Relaxed crystal structures

Cu5C2S (P63mc), relaxed in r2SCAN:
{"group": "P6_3mc", "cell": {"a": 2.51, "c": 35.242}, "sites": [["Cu", "2a", 0, 0, 0], ["Cu", "2a", 0, 0, 0.117], ["Cu", "2a", 0, 0, 0.2343], ["Cu", "2b", "1/3", "2/3", 0.058], ["Cu", "2b", "1/3", "2/3", 0.6756], ["C", "2b", "1/3", "2/3", 0.3361], ["C", "2b", "1/3", "2/3", 0.8361], ["S", "2a", 0, 0, 0.4344]]}

Cu5C2S (P3), relaxed in r2SCAN:
{"group": "P3", "cell": {"a": 6.593, "c": 18.766}, "sites": [["Cu", "1a", 0, 0, 0.1613], ["Cu", "3d", 0.1468, 0.4312, 0.1762], ["Cu", "3d", 0.4291, 0.2842, 0.1691], ["Cu", "1b", "1/3", "2/3", 0.286], ["Cu", "3d", 0.4772, 0.0948, 0.2824], ["Cu", "3d", 0.7638, 0.9571, 0.2798], ["Cu", "1c", "2/3", "1/3", 0.3929], ["Cu", "3d", 0.8078, 0.7634, 0.3908], ["Cu", "3d", 0.095, 0.6154, 0.3945], ["Cu", "3d", 0.1431, 0.4295, 0.5091], ["Cu", "3d", 0.4305, 0.2862, 0.5025], ["S", "1a", 0, 0, 0.5015], ["Cu", "1b", "1/3", "2/3", 0.6225], ["Cu", "1c", "2/3", "1/3", 0.6147], ["Cu", "3d", 0.2572, 0.26, 0.627], ["S", "3d", 0.3529, 0.0042, 0.6692], ["S", "1a", 0, 0, 0.0362], ["S", "1b", "1/3", "2/3", 0.0675], ["S", "1c", "2/3", "1/3", 0.0613], ["Cu", "3d", 0.3276, 0.0046, 0.0551], ["C", "1b", "1/3", "2/3", 0.8588], ["C", "3d", 0.4762, 0.0953, 0.859], ["C", "3d", 0.7619, 0.9524, 0.8586], ["C", "1c", "2/3", "1/3", 0.859], ["C", "3d", 0.8096, 0.7619, 0.8587], ["C", "3d", 0.0952, 0.6191, 0.8588]]}

Cu5C2S (P1), relaxed in r2SCAN:
{"group": "P1", "cell": {"a": 4.269, "b": 4.29, "c": 56.857, "alpha": 88.53, "beta": 90.72, "gamma": 120.2}, "sites": [["Cu", "1a", 0, 0, 0], ["Cu", "1a", 0.326, 0.663, 0.0006], ["Cu", "1a", 0.6601, 0.3336, -0.0007], ["Cu", "1a", 0.3252, -0.0166, 0.0367], ["Cu", "1a", 0.662, 0.6476, 0.0365], ["Cu", "1a", -0.0058, 0.318, 0.0367], ["Cu", "1a", 0.6593, -0.0319, 0.0733], ["Cu", "1a", -0.0078, 0.6346, 0.0739], ["Cu", "1a", 0.3256, 0.3016, 0.0737], ["Cu", "1a", -0.0099, -0.0465, 0.1105], ["Cu", "1a", 0.3244, 0.6203, 0.1106], ["Cu", "1a", 0.6567, 0.2858, 0.1105], ["Cu", "1a", 0.3212, -0.0618, 0.1476], ["Cu", "1a", 0.6555, 0.6048, 0.1475], ["Cu", "1a", -0.011, 0.2723, 0.1475], ["Cu", "1a", 0.6545, -0.0762, 0.1844], ["Cu", "1a", -0.0133, 0.5898, 0.1845], ["Cu", "1a", 0.3202, 0.2572, 0.1845], ["Cu", "1a", -0.0144, -0.0915, 0.2214], ["Cu", "1a", 0.319, 0.5762, 0.2214], ["Cu", "1a", 0.6513, 0.2417, 0.2214], ["Cu", "1a", 0.3165, -0.106, 0.2587], ["Cu", "1a", 0.6501, 0.5604, 0.2583], ["Cu", "1a", -0.0164, 0.2274, 0.2581], ["Cu", "1a", 0.6505, -0.1214, 0.2953], ["Cu", "1a", -0.0184, 0.5441, 0.2953], ["Cu", "1a", 0.3137, 0.2145, 0.2954], ["Cu", "1a", -0.0243, -0.138, 0.332], ["Cu", "1a", 0.3158, 0.5284, 0.3327], ["Cu", "1a", 0.6497, 0.1991, 0.3314], ["S", "1a", 0.3025, -0.1426, 0.3654], ["Cu", "1a", 0.674, 0.4755, 0.3713], ["Cu", "1a", 0.2786, 0.5884, 0.402], ["S", "1a", 0.6982, 0.4503, 0.4138], ["Cu", "1a", 0.1897, -0.0258, 0.4309], ["Cu", "1a", 0.5643, 0.6693, 0.4493], ["S", "1a", 0.0417, 0.1918, 0.4643], ["Cu", "1a", 0.5188, 0.1359, 0.4799], ["Cu", "1a", 0.9003, -0.1876, 0.4993], ["S", "1a", 0.4012, -0.2067, 0.5148], ["Cu", "1a", 0.8248, 0.3313, 0.53], ["Cu", "1a", 0.4702, -0.22, 0.5638], ["S", "1a", 0.8052, 0.4514, 0.5673], ["C", "1a", -0.2169, -0.1378, 0.6292], ["C", "1a", 0.1163, 0.5289, 0.6292], ["C", "1a", 0.4497, 0.1957, 0.6292], ["C", "1a", 0.4497, -0.1375, 0.6292], ["C", "1a", -0.2169, 0.5292, 0.6293], ["C", "1a", 0.1165, 0.1959, 0.6292], ["C", "1a", 0.1194, -0.1548, 0.6915], ["C", "1a", 0.4527, 0.5118, 0.6915], ["C", "1a", -0.2139, 0.1785, 0.6915], ["C", "1a", 0.4527, -0.1551, 0.6915], ["C", "1a", -0.214, 0.5115, 0.6915], ["C", "1a", 0.1194, 0.1782, 0.6915], ["C", "1a", -0.2122, -0.1737, 0.7535], ["C", "1a", 0.1211, 0.4928, 0.7537], ["C", "1a", 0.4546, 0.1596, 0.7535], ["C", "1a", 0.7874, 0.159, 0.7535], ["C", "1a", 0.1211, 0.8262, 0.7536], ["C", "1a", 0.4547, 0.4925, 0.7536], ["Cu", "1a", 0.1522, 0.5447, 0.8092], ["S", "1a", 0.6051, 0.0849, 0.8149], ["Cu", "1a", 0.1045, 1.0412, 0.8332], ["Cu", "1a", 0.4853, 0.7598, 0.8519], ["S", "1a", -0.0563, 0.6748, 0.8677], ["Cu", "1a", 0.4237, 0.196, 0.8829], ["Cu", "1a", 0.7923, 0.8889, 0.9011], ["S", "1a", 0.2812, 0.4125, 0.9182], ["Cu", "1a", 0.7023, 0.2758, 0.9299], ["Cu", "1a", 0.305, 0.3852, 0.9608], ["S", "1a", 0.6735, 0.0053, 0.9665]]}

Cu5C2S (P1), relaxed in r2SCAN:
{"group": "P1", "cell": {"a": 4.269, "b": 4.299, "c": 58.443, "alpha": 88.63, "beta": 91.17, "gamma": 120.11}, "sites": [["Cu", "1a", 0.667, 0, 0], ["Cu", "1a", -0.0174, 0.6577, 0.0001], ["Cu", "1a", 0.3251, 0.343, 0.0004], ["Cu", "1a", -0.0049, -0.0108, 0.036], ["Cu", "1a", 0.3308, 0.6547, 0.036], ["Cu", "1a", 0.6661, 0.3247, 0.036], ["Cu", "1a", 0.3366, -0.0212, 0.0719], ["Cu", "1a", 0.67, 0.6454, 0.0721], ["Cu", "1a", 0.0032, 0.312, 0.0721], ["Cu", "1a", 0.6759, -0.032, 0.1079], ["Cu", "1a", 0.0089, 0.6344, 0.1079], ["Cu", "1a", 0.3423, 0.3015, 0.1079], ["Cu", "1a", 0.0151, -0.0431, 0.1438], ["Cu", "1a", 0.3484, 0.6239, 0.1438], ["Cu", "1a", 0.6815, 0.2902, 0.1438], ["Cu", "1a", 0.3544, -0.0537, 0.1798], ["Cu", "1a", 0.6877, 0.6129, 0.1798], ["Cu", "1a", 0.021, 0.2795, 0.1797], ["Cu", "1a", 0.6942, -0.0644, 0.2157], ["Cu", "1a", 0.027, 0.6018, 0.2157], ["Cu", "1a", 0.3603, 0.2689, 0.2157], ["Cu", "1a", 0.0333, -0.0756, 0.2516], ["Cu", "1a", 0.3668, 0.592, 0.2516], ["Cu", "1a", 0.6994, 0.2579, 0.2516], ["Cu", "1a", 0.3723, -0.0861, 0.2878], ["Cu", "1a", 0.7055, 0.5804, 0.2875], ["Cu", "1a", 0.0389, 0.2472, 0.2873], ["Cu", "1a", 0.7136, -0.0962, 0.3235], ["Cu", "1a", 0.0424, 0.5656, 0.3235], ["Cu", "1a", 0.378, 0.2376, 0.3236], ["Cu", "1a", 0.0464, -0.1087, 0.3588], ["Cu", "1a", 0.3853, 0.5552, 0.3591], ["Cu", "1a", 0.7216, 0.2316, 0.3597], ["S", "1a", 0.3842, -0.128, 0.3904], ["Cu", "1a", 0.7477, 0.621, 0.3984], ["Cu", "1a", 0.4269, 0.845, 0.4324], ["S", "1a", 0.7981, 0.4659, 0.4354], ["Cu", "1a", 0.6899, 0.6521, 0.4683], ["S", "1a", 0.1607, 0.176, 0.4835], ["Cu", "1a", 0.605, 0.0772, 0.4966], ["Cu", "1a", 1.2305, 1.281, 0.523], ["S", "1a", 0.6459, 0.8622, 0.5318], ["Cu", "1a", 0.4371, 0.5909, 0.5657], ["S", "1a", 0.9554, 0.6088, 0.5798], ["Cu", "1a", 0.0569, 0.398, 0.6146], ["Cu", "1a", 0.4352, 0.1187, 0.5942], ["S", "1a", 0.5354, -0.0876, 0.6294], ["Cu", "1a", 0.0434, 0.9207, 0.643], ["S", "1a", 0.8812, 0.6116, 0.6763], ["Cu", "1a", 1.0619, 0.9518, 0.7059], ["Cu", "1a", 0.3888, 0.6186, 0.6942], ["S", "1a", 1.2835, 0.3753, 0.7311], ["Cu", "1a", 0.7201, 1.2561, 0.7204], ["C", "1a", -0.0467, 0.0483, 0.7911], ["C", "1a", 0.2867, 0.715, 0.7911], ["C", "1a", 0.6201, 0.3816, 0.7911], ["C", "1a", 0.6202, -0.2853, 0.7911], ["C", "1a", -0.0466, 0.3813, 0.7911], ["C", "1a", 0.2868, 0.048, 0.7911], ["C", "1a", 0.298, 0.0326, 0.8519], ["C", "1a", 0.6313, 0.6992, 0.8519], ["C", "1a", -0.0353, 0.3659, 0.8519], ["C", "1a", 0.6314, 0.0323, 0.8519], ["C", "1a", -0.0352, 0.699, 0.8519], ["C", "1a", 0.2981, 0.3656, 0.8519], ["C", "1a", -0.0216, 0.0166, 0.9127], ["C", "1a", 0.3118, 0.6833, 0.9127], ["C", "1a", 0.6452, 0.35, 0.9127], ["C", "1a", 0.6451, 0.0169, 0.9127], ["C", "1a", -0.0216, 0.6836, 0.9127], ["C", "1a", 0.3117, 0.3503, 0.9127], ["S", "1a", 0.3181, 0.0126, 0.972]]}

Cu5C2S (I4/mmm), relaxed in r2SCAN:
{"group": "I4/mmm", "cell": {"a": 3.635, "c": 30.979}, "sites": [["Cu", "2a", 0, 0, 0], ["Cu", "2b", 0.5, 0.5, 0], ["Cu", "8g", 0, 0.5, 0.0577], ["C", "4e", 0, 0, 0.0858], ["C", "4e", 0, 0, 0.1287], ["Cu", "8g", 0, 0.5, 0.1643], ["S", "4e", 0.5, 0.5, 0.2082]]}

CuC (Immm), no spin, relaxed in r2SCAN:
{"group": "Immm", "cell": {"a": 4.953, "b": 3.847, "c": 5.885}, "sites": [["Cu", "2b", 0.5, 0, 0], ["Cu", "2d", 0, 0.5, 0], ["C", "4e", 0.1289, 0, 0]]}

Cu5C2S (P1), no spin, relaxed in r2SCAN:
{"group": "P1", "cell": {"a": 4.307, "b": 4.313, "c": 19.393, "alpha": 91.86, "beta": 87.15, "gamma": 120.32}, "sites": [["Cu", "1a", 0, 0, 0], ["Cu", "1a", 0.315, 0.6602, -0.0031], ["Cu", "1a", 0.6545, 0.3426, -0.0009], ["Cu", "1a", 0.2941, 0.0011, 0.1077], ["Cu", "1a", 0.6289, 0.6668, 0.1062], ["Cu", "1a", -0.0345, 0.3372, 0.1056], ["Cu", "1a", 0.6027, 0.0005, 0.2145], ["Cu", "1a", -0.0677, 0.6657, 0.2151], ["Cu", "1a", 0.2638, 0.3354, 0.2155], ["Cu", "1a", -0.1017, -0.002, 0.3223], ["Cu", "1a", 0.2414, 0.6656, 0.324], ["Cu", "1a", 0.575, 0.3349, 0.3205], ["S", "1a", 0.1988, 0.0078, 0.4185], ["Cu", "1a", 0.5746, 0.6171, 0.4391], ["Cu", "1a", 0.11, 0.71, 0.5217], ["S", "1a", 0.5556, 0.6426, 0.5628], ["Cu", "1a", 0.0172, 0.1747, 0.591], ["C", "1a", 0.0041, -0.0534, 0.7372], ["C", "1a", 0.3379, 0.6142, 0.7379], ["C", "1a", 0.6702, 0.2805, 0.7374], ["C", "1a", 0.3373, -0.0533, 0.7376], ["C", "1a", 0.6701, 0.6133, 0.7379], ["C", "1a", 0.0041, 0.2803, 0.7368], ["S", "1a", 0.6961, 0.0118, 0.9141]]}

Cu5C2S (P-1), relaxed in r2SCAN:
{"group": "P-1", "cell": {"a": 4.265, "b": 4.928, "c": 19.956, "alpha": 99.33, "beta": 88.6, "gamma": 90.25}, "sites": [["Cu", "2i", -0.0997, 0.2773, 0.1627], ["Cu", "2i", 0.0815, 0.0781, 0.9459], ["Cu", "2i", 0.0687, 0.4287, 0.056], ["Cu", "2i", 0.0235, 0.581, 0.3257], ["Cu", "2i", 0.0559, 0.7728, 0.166], ["Cu", "2i", 0.4483, 0.0561, 0.769], ["Cu", "2i", 0.4386, 0.3979, 0.8887], ["Cu", "2i", 0.4245, 0.7495, 0.9996], ["Cu", "2i", 0.604, 0.5508, 0.7786], ["Cu", "2i", 0.415, 0.0973, 0.1107], ["C", "2i", 0.0835, 0.1249, 0.4998], ["C", "2i", 0.0834, 0.6253, 0.5001], ["C", "2i", 0.4167, 0.1247, 0.4998], ["C", "2i", 0.4169, 0.6251, 0.5002], ["S", "2i", 0.0447, 0.1412, 0.2597], ["S", "2i", 0.473, 0.2916, 0.6754]]}
